Relaxed structures: P4/mmm K2PdCl4(001) on P3221 SiO2(10-11)

2 cells of K2PdCl4(001) on 3 of SiO2(10-11), with [110] along [1-10-1]; the film is strained by +4.4% and −2.3% in the plane and −0.4% along its normal. The learned potential PET-MAD placed the film on the substrate, for up to three pairs of terminations. DFT then relaxed up to 6 Å on each side of the interface, with the rest of the substrate held and the rest of the film rigid, and the same atoms of each slab alone.

The interface (40 Cl, 20 K, 108 O, 10 Pd and 54 Si atoms), relaxed in r2SCAN+rVV10:
232
Lattice="-7.311 -6.8404 0 7.311 -6.8404 0 0 0 53.76" pbc="T T F"
O -4.094 -6.699 7.248
O 0.78 -6.699 7.248
O 5.654 -6.699 7.248
O -1.694 -8.196 7.395
O 3.18 -8.196 7.395
O 0.743 -1.355 7.395
Si -2.732 -6.988 7.858
Si 2.142 -6.988 7.858
Si 7.016 -6.988 7.858
O -3.172 -10.364 7.98
O 1.702 -10.364 7.98
O -0.735 -3.524 7.98
Si -1.994 -9.377 8.438
Si 2.88 -9.377 8.438
Si 0.443 -2.537 8.438
O 0.51 -12.634 8.592
O -1.927 -5.794 8.592
O 2.947 -5.794 8.592
Si 0.67 -11.102 8.985
O -0.741 -10.239 9.002
Si -1.767 -4.262 8.985
Si 3.107 -4.262 8.985
O -3.178 -3.399 9.002
O 1.696 -3.399 9.002
O -2.891 -8.199 9.437
O 1.983 -8.199 9.437
O -0.454 -1.358 9.437
O 1.455 -11.072 10.435
O -0.982 -4.232 10.435
O 3.892 -4.232 10.435
Si -3.702 -7.757 10.827
Si 1.172 -7.757 10.827
Si 6.046 -7.757 10.827
O -3.898 -6.143 10.806
O 0.976 -6.143 10.806
O 5.85 -6.143 10.806
O -5.158 -8.42 11.028
O -0.284 -8.42 11.028
O 4.59 -8.42 11.028
Si -4.792 -4.936 11.445
Si 0.082 -4.936 11.445
Si 4.956 -4.936 11.445
O -1.33 -10.636 12.024
O -2.744 -8.309 12.003
O 2.13 -8.309 12.003
O -3.767 -3.795 12.024
O 1.107 -3.795 12.024
O -0.307 -1.468 12.003
Si -1.305 -9.024 12.15
Si 3.569 -9.024 12.15
Si 1.132 -2.183 12.15
O -5.636 -5.576 12.66
O -0.762 -5.576 12.66
O 4.112 -5.576 12.66
O -0.762 -8.64 13.619
O 4.112 -8.64 13.619
O 1.675 -1.8 13.619
Si 1.132 -12.033 14.129
Si -1.305 -5.192 14.129
Si 3.569 -5.192 14.129
O -0.345 -12.648 14.324
O 1.107 -10.421 14.255
O -2.782 -5.807 14.324
O 2.092 -5.807 14.324
O -1.33 -3.581 14.255
O 3.544 -3.581 14.255
Si -4.701 -9.226 14.8
Si 0.173 -9.226 14.8
Si -2.264 -2.385 14.8
O -3.767 -8.031 15.345
O 1.107 -8.031 15.345
O 5.981 -8.031 15.345
O -5.219 -5.804 15.277
O -0.345 -5.804 15.277
O 4.529 -5.804 15.277
Si -3.742 -6.419 15.472
Si 1.132 -6.419 15.472
Si 6.006 -6.419 15.472
O -0.762 -9.812 15.982
O 4.112 -9.812 15.982
O 1.675 -2.971 15.982
O -0.762 -12.876 16.94
O -3.199 -6.035 16.94
O 1.675 -6.035 16.94
Si -1.305 -9.428 17.45
Si 3.569 -9.428 17.45
Si 1.132 -2.588 17.45
O -2.782 -10.043 17.645
O 2.092 -10.043 17.645
O -6.204 -7.816 17.577
O -1.33 -7.816 17.577
O 3.544 -7.816 17.577
O -0.345 -3.202 17.645
Si 0.173 -13.462 18.122
Si -2.264 -6.621 18.122
Si 2.61 -6.621 18.122
O -0.345 -10.04 18.598
O -2.782 -3.2 18.598
O 2.092 -3.2 18.598
O 1.107 -12.267 18.667
O -1.33 -5.426 18.667
O 3.544 -5.426 18.667
Si 1.132 -10.655 18.793
Si -1.305 -3.814 18.793
Si 3.569 -3.814 18.793
O -3.199 -7.207 19.303
O 1.675 -7.207 19.303
O 6.549 -7.207 19.303
O -3.199 -10.271 20.262
O 1.675 -10.271 20.262
O -0.762 -3.431 20.262
O 4.612 -7.952 20.789
O -5.126 -7.804 20.847
Si -3.749 -6.955 20.789
Si 1.09 -6.998 20.792
Si 5.946 -7.028 20.782
O -0.236 -7.934 20.904
O 5.607 -5.47 21.096
O -4.023 -5.39 21.116
O 0.653 -5.479 21.168
Si -2.566 -11.021 21.555
Si 2.373 -10.957 21.553
Si -0.14 -4.124 21.596
O 2.216 -7.495 21.832
O -0.228 -0.686 21.84
O -2.645 -7.505 21.857
Si 1.182 -1.43 22.022
Si -1.268 -8.31 22.079
Si 3.639 -8.226 22.069
O 0.973 -3.033 22.09
O -1.566 -9.898 22.208
O 3.32 -9.821 22.238
O 1.167 -11.509 22.494
O 3.541 -4.645 22.536
O -1.304 -4.463 22.689
O 4.484 -7.5 23.23
O -5.21 -7.832 23.367
O -0.463 -7.877 23.493
O -0.84 -12.637 23.951
Si 0.493 -11.726 23.961
O 1.647 -5.955 24.018
Si 2.923 -4.916 24.023
O -3.193 -5.887 24.103
Si -1.913 -4.799 24.19
Si -4.514 -6.71 24.52
Si 5.178 -6.667 24.452
Si 0.351 -6.706 24.598
O 0.305 -10.3 24.671
O 2.546 -3.514 24.701
O -5.672 -5.639 24.832
O 0.202 -2.222 24.795
O -0.747 -5.613 24.944
O 4.083 -5.561 24.931
Si 1.717 -2.139 24.874
Si -0.608 -9.008 25.017
O -2.307 -3.542 25.068
O -2.089 -9.233 25.302
O 2.952 -8.81 25.484
O -4.6 -7.882 25.636
O 5.443 -7.719 25.613
O 0.358 -7.866 25.708
Si 4.451 -9.008 25.784
K 2.129 -10.854 26.922
K 3.868 -3.721 27.087
Cl -2.578 -2.456 27.925
Pd 3.212 -7.497 28.526
Cl 5.011 -6.058 28.601
Cl 1.765 -5.751 28.651
Cl -2.786 -5.654 28.7
Cl 1.541 -2.33 28.836
Pd -4.268 -7.405 28.947
Cl -6.065 -5.943 28.937
Cl 1.427 -8.913 28.953
Cl -2.454 -8.831 29.172
K -0.486 -7.088 30.64
K -4.33 -4.058 30.836
K 3.206 -4.058 30.828
K -0.527 -0.724 30.766
Cl -2.561 -9.097 32.797
Cl 4.75 -9.097 32.797
Cl 1.403 -9.041 32.8
Pd -4.206 -7.458 32.801
Pd 3.105 -7.458 32.801
Cl -2.504 -5.877 32.803
Cl 4.808 -5.877 32.803
Cl -5.852 -5.818 32.801
Cl 1.459 -5.818 32.801
Cl 1.403 -2.201 32.8
K -0.548 -7.459 34.798
K -4.208 -4.039 34.797
K 3.103 -4.038 34.797
K -0.548 -0.619 34.798
Cl -2.561 -9.097 36.791
Cl 4.75 -9.097 36.791
Cl 1.403 -9.041 36.794
Pd -4.206 -7.458 36.795
Pd 3.105 -7.458 36.795
Cl -2.504 -5.877 36.797
Cl 4.808 -5.877 36.797
Cl -5.852 -5.818 36.796
Cl 1.459 -5.818 36.796
Cl 1.403 -2.201 36.794
K -0.548 -7.459 38.793
K -4.208 -4.039 38.791
K 3.103 -4.038 38.791
K -0.548 -0.619 38.793
Cl -2.561 -9.097 40.786
Cl 4.75 -9.097 40.786
Cl 1.403 -9.041 40.789
Pd -4.206 -7.458 40.79
Pd 3.105 -7.458 40.79
Cl -2.504 -5.877 40.792
Cl 4.808 -5.877 40.792
Cl -5.852 -5.818 40.79
Cl 1.459 -5.818 40.79
Cl 1.403 -2.201 40.789
K -0.547 -7.455 42.728
K -0.547 -0.615 42.728
K -4.204 -4.039 42.855
K 3.107 -4.038 42.855
Cl -2.538 -9.084 44.81
Cl 1.436 -9.073 44.804
Cl 4.773 -9.084 44.81
Pd -4.201 -7.461 44.768
Pd 3.111 -7.461 44.768
Cl -5.862 -5.837 44.821
Cl -2.535 -5.844 44.813
Cl 1.449 -5.837 44.821
Cl 4.776 -5.844 44.813
Cl 1.436 -2.233 44.804
K -0.549 -7.458 46.421
K -0.549 -0.618 46.421

The strained slab of P4/mmm K2PdCl4(001) alone (40 Cl, 20 K and 10 Pd atoms), relaxed in r2SCAN+rVV10:
70
Lattice="-7.311 -6.8404 0 7.311 -6.8404 0 0 0 33.6" pbc="T T F"
K 3.006 -10.839 7.166
K 3.005 -3.997 7.166
Cl -2.643 -9.035 8.874
Cl 1.349 -9.036 8.875
Cl 4.668 -9.035 8.872
Pd -4.303 -7.424 8.902
Pd 3.008 -7.424 8.9
Cl -5.964 -5.812 8.867
Cl -2.644 -5.811 8.865
Cl 1.347 -5.813 8.865
Cl 4.667 -5.81 8.864
Cl 1.348 -2.195 8.877
K -0.649 -7.42 10.777
K 6.662 -7.42 10.776
K 3.008 -10.846 10.918
K 3.008 -4.007 10.919
Cl -2.66 -9.063 12.857
Cl 4.651 -9.063 12.857
Cl 1.305 -9.007 12.86
Pd -4.304 -7.423 12.861
Pd 3.007 -7.423 12.861
Cl -5.951 -5.783 12.862
Cl -2.602 -5.842 12.863
Cl 1.361 -5.783 12.862
Cl 4.709 -5.842 12.863
Cl 1.305 -2.166 12.86
K 3.004 -10.844 14.857
K -0.647 -7.425 14.859
K 6.664 -7.425 14.859
K 3.004 -4.004 14.857
Cl -2.66 -9.063 16.852
Cl 4.651 -9.063 16.852
Cl 1.305 -9.007 16.855
Pd -4.304 -7.423 16.856
Pd 3.007 -7.423 16.856
Cl -5.951 -5.783 16.856
Cl -2.602 -5.842 16.858
Cl 1.361 -5.783 16.856
Cl 4.709 -5.842 16.858
Cl 1.305 -2.166 16.855
K 3.004 -10.844 18.852
K -0.647 -7.425 18.853
K 6.664 -7.425 18.853
K 3.004 -4.004 18.852
Cl -2.66 -9.063 20.846
Cl 4.651 -9.063 20.846
Cl 1.305 -9.007 20.849
Cl 1.305 -2.166 20.849
Pd -4.304 -7.423 20.85
Pd 3.007 -7.423 20.85
Cl -5.951 -5.783 20.851
Cl -2.602 -5.842 20.853
Cl 1.361 -5.783 20.851
Cl 4.709 -5.842 20.853
K -0.646 -7.421 22.789
K 6.665 -7.421 22.789
K 3.009 -10.844 22.916
K 3.009 -4.004 22.916
Pd -4.299 -7.426 24.828
Pd 3.012 -7.426 24.828
Cl -2.637 -9.049 24.87
Cl 1.338 -9.039 24.865
Cl 4.674 -9.049 24.87
Cl -5.96 -5.802 24.881
Cl -2.634 -5.809 24.874
Cl 1.351 -5.802 24.881
Cl 4.677 -5.809 24.874
Cl 1.338 -2.198 24.865
K -0.648 -7.423 26.482
K 6.663 -7.423 26.482

The interface (40 Cl, 20 K, 108 O, 10 Pd and 54 Si atoms), relaxed in r2SCAN+rVV10:
232
Lattice="-7.311 -6.8404 0 7.311 -6.8404 0 0 0 56" pbc="T T F"
O -0.618 -11.086 6.681
O -3.055 -4.245 6.681
O 1.819 -4.245 6.681
Si -1.241 -10.576 7.974
Si -3.678 -3.736 7.974
Si 1.196 -3.736 7.974
O -1.223 -8.845 8.174
O 3.651 -8.845 8.174
O 1.214 -2.004 8.174
O -2.802 -10.886 8.362
O 2.072 -10.886 8.362
O -0.365 -4.046 8.362
Si -1.845 -7.809 9.137
Si 3.029 -7.809 9.137
Si 0.592 -0.969 9.137
O -6.16 -6.359 9.232
O -1.286 -6.359 9.232
O 3.588 -6.359 9.232
Si 1.095 -11.535 9.424
O -0.416 -11.012 9.37
Si -1.342 -4.695 9.424
Si 3.532 -4.695 9.424
O -2.853 -4.172 9.37
O 2.021 -4.172 9.37
O -3.141 -8.167 9.979
O 1.733 -8.167 9.979
O -0.704 -1.326 9.979
O 1.631 -11.27 10.931
O -0.806 -4.429 10.931
O 4.068 -4.429 10.931
O -5.261 -8.377 11.548
O -0.387 -8.377 11.548
O 4.487 -8.377 11.548
Si -3.751 -7.775 11.453
Si 1.123 -7.775 11.453
Si 5.997 -7.775 11.453
O -3.767 -6.181 11.556
O 1.107 -6.181 11.556
O 5.981 -6.181 11.556
Si -4.716 -4.979 12.082
Si 0.158 -4.979 12.082
Si 5.032 -4.979 12.082
O -1.33 -10.636 12.627
O -2.799 -8.429 12.568
O 2.075 -8.429 12.568
O -3.767 -3.795 12.627
O 1.107 -3.795 12.627
O -0.362 -1.588 12.568
Si -1.305 -9.024 12.754
Si 3.569 -9.024 12.754
Si 1.132 -2.183 12.754
O -5.636 -5.576 13.264
O -0.762 -5.576 13.264
O 4.112 -5.576 13.264
O -0.762 -8.64 14.223
O 4.112 -8.64 14.223
O 1.675 -1.8 14.223
Si 1.132 -12.033 14.732
Si -1.305 -5.192 14.732
Si 3.569 -5.192 14.732
O -0.345 -12.648 14.927
O 1.107 -10.421 14.859
O -2.782 -5.807 14.927
O 2.092 -5.807 14.927
O -1.33 -3.581 14.859
O 3.544 -3.581 14.859
Si -4.701 -9.226 15.404
Si 0.173 -9.226 15.404
Si -2.264 -2.385 15.404
O -3.767 -8.031 15.949
O 1.107 -8.031 15.949
O 5.981 -8.031 15.949
O -5.219 -5.804 15.881
O -0.345 -5.804 15.881
O 4.529 -5.804 15.881
Si -3.742 -6.419 16.076
Si 1.132 -6.419 16.076
Si 6.006 -6.419 16.076
O -0.762 -9.812 16.586
O 4.112 -9.812 16.586
O 1.675 -2.971 16.586
O -0.762 -12.876 17.544
O -3.199 -6.035 17.544
O 1.675 -6.035 17.544
Si -1.305 -9.428 18.054
Si 3.569 -9.428 18.054
Si 1.132 -2.588 18.054
O -2.782 -10.043 18.249
O 2.092 -10.043 18.249
O -6.204 -7.816 18.181
O -1.33 -7.816 18.181
O 3.544 -7.816 18.181
O -0.345 -3.202 18.249
Si 0.173 -13.462 18.726
Si -2.264 -6.621 18.726
Si 2.61 -6.621 18.726
O -0.345 -10.04 19.202
O -2.782 -3.2 19.202
O 2.092 -3.2 19.202
O 1.107 -12.267 19.271
O -1.33 -5.426 19.271
O 3.544 -5.426 19.271
Si 1.132 -10.655 19.397
Si -1.305 -3.814 19.397
Si 3.569 -3.814 19.397
O -3.199 -7.207 19.907
O 1.675 -7.207 19.907
O 6.549 -7.207 19.907
O -3.199 -10.271 20.865
O 1.675 -10.271 20.865
O -0.762 -3.431 20.865
Si -3.825 -6.783 21.32
Si 1.038 -6.786 21.314
Si 5.907 -6.775 21.307
O -0.475 -7.351 21.413
O -5.342 -7.347 21.402
O 4.391 -7.337 21.378
O -3.784 -5.204 21.542
O 1.094 -5.208 21.54
O -1.372 -12.045 21.58
Si -2.305 -10.814 22.102
Si 2.608 -10.813 22.078
Si 0.167 -3.98 22.067
O -1.285 -9.612 22.446
O 3.624 -9.601 22.394
O 1.181 -2.776 22.426
Si -1.279 -8.039 22.647
Si 3.595 -8.033 22.61
O -2.91 -7.458 22.639
O 1.962 -7.472 22.616
Si 1.163 -1.202 22.626
O -0.477 -0.636 22.6
O -0.744 -4.396 23.299
O 1.758 -11.219 23.361
O 4.098 -4.367 23.353
O 4.404 -7.604 23.928
O -5.351 -7.621 23.953
O -0.456 -7.633 23.964
Si 5.979 -7.592 24.313
Si -3.785 -7.598 24.382
Si 1.118 -7.6 24.358
O -3.148 -9 24.736
O 1.785 -8.987 24.72
O -0.701 -2.154 24.673
Si -1.054 -3.77 24.806
Si 1.463 -10.61 24.885
Si 3.846 -3.781 24.898
O 1.587 -6.295 25.027
O 6.463 -6.293 24.978
O -3.321 -6.322 25.1
O -2.611 -3.885 25.078
O -0.097 -10.719 25.16
O 2.317 -3.906 25.291
O -0.105 -4.47 25.838
O -2.468 -11.32 25.895
O 2.395 -11.3 25.953
Si -0.921 -11.837 26.093
Si -3.349 -4.955 26.15
Si 1.412 -5.014 26.164
O -0.375 -12.201 27.459
O -2.688 -5.204 27.494
O 1.702 -5.4 27.602
K -0.255 -5.298 29.476
K 0.273 -12.121 29.889
Cl 1.76 -7.02 31.579
Cl 1.773 -3.491 31.557
Cl -1.501 -3.43 31.627
Cl -1.445 -10.312 31.703
Cl 1.855 -10.246 31.709
Pd 0.168 -8.664 31.709
Cl -5.446 -7.107 31.736
Cl -1.514 -7.084 31.664
Cl 5.875 -7.046 31.736
Pd 0.18 -1.85 31.708
K -3.477 -8.741 33.491
K 3.826 -8.62 33.482
K 0.165 -5.247 33.588
K 0.226 -12.084 33.666
Cl -1.453 -10.308 35.605
Cl 1.893 -10.252 35.608
Pd 0.192 -8.668 35.609
Cl -1.511 -7.087 35.611
Cl 5.8 -7.087 35.611
Cl -5.474 -7.028 35.609
Cl 1.838 -7.028 35.609
Cl -1.453 -3.467 35.605
Cl 1.893 -3.411 35.608
Pd 0.191 -1.828 35.609
K 0.194 -12.089 37.605
K -3.466 -8.67 37.606
K 3.845 -8.67 37.606
K 0.194 -5.249 37.605
Cl -1.453 -10.308 39.599
Cl 1.893 -10.252 39.602
Pd 0.192 -8.668 39.603
Cl -1.511 -7.087 39.606
Cl 5.8 -7.087 39.606
Cl -5.474 -7.028 39.604
Cl 1.838 -7.028 39.604
Cl -1.453 -3.467 39.599
Cl 1.893 -3.411 39.602
Pd 0.191 -1.828 39.603
K 0.194 -12.089 41.599
K -3.466 -8.67 41.601
K 3.845 -8.67 41.601
K 0.194 -5.249 41.599
Cl -1.453 -10.308 43.594
Cl 1.893 -10.252 43.597
Pd 0.192 -8.668 43.598
Cl -1.511 -7.087 43.6
Cl 5.8 -7.087 43.6
Cl -5.474 -7.028 43.599
Cl 1.838 -7.028 43.599
Cl -1.453 -3.467 43.594
Cl 1.893 -3.411 43.597
Pd 0.191 -1.828 43.598
K -3.467 -8.666 45.536
K 3.844 -8.666 45.536
K 0.19 -12.089 45.663
K 0.19 -5.249 45.663
Cl -1.476 -10.294 47.618
Cl 1.86 -10.284 47.612
Pd 0.186 -8.671 47.576
Cl -1.479 -7.055 47.622
Cl 5.832 -7.055 47.622
Cl -5.464 -7.047 47.629
Cl 1.847 -7.047 47.629
Cl -1.476 -3.454 47.618
Cl 1.86 -3.443 47.612
Pd 0.186 -1.831 47.576
K -3.466 -8.668 49.229
K 3.845 -8.668 49.229
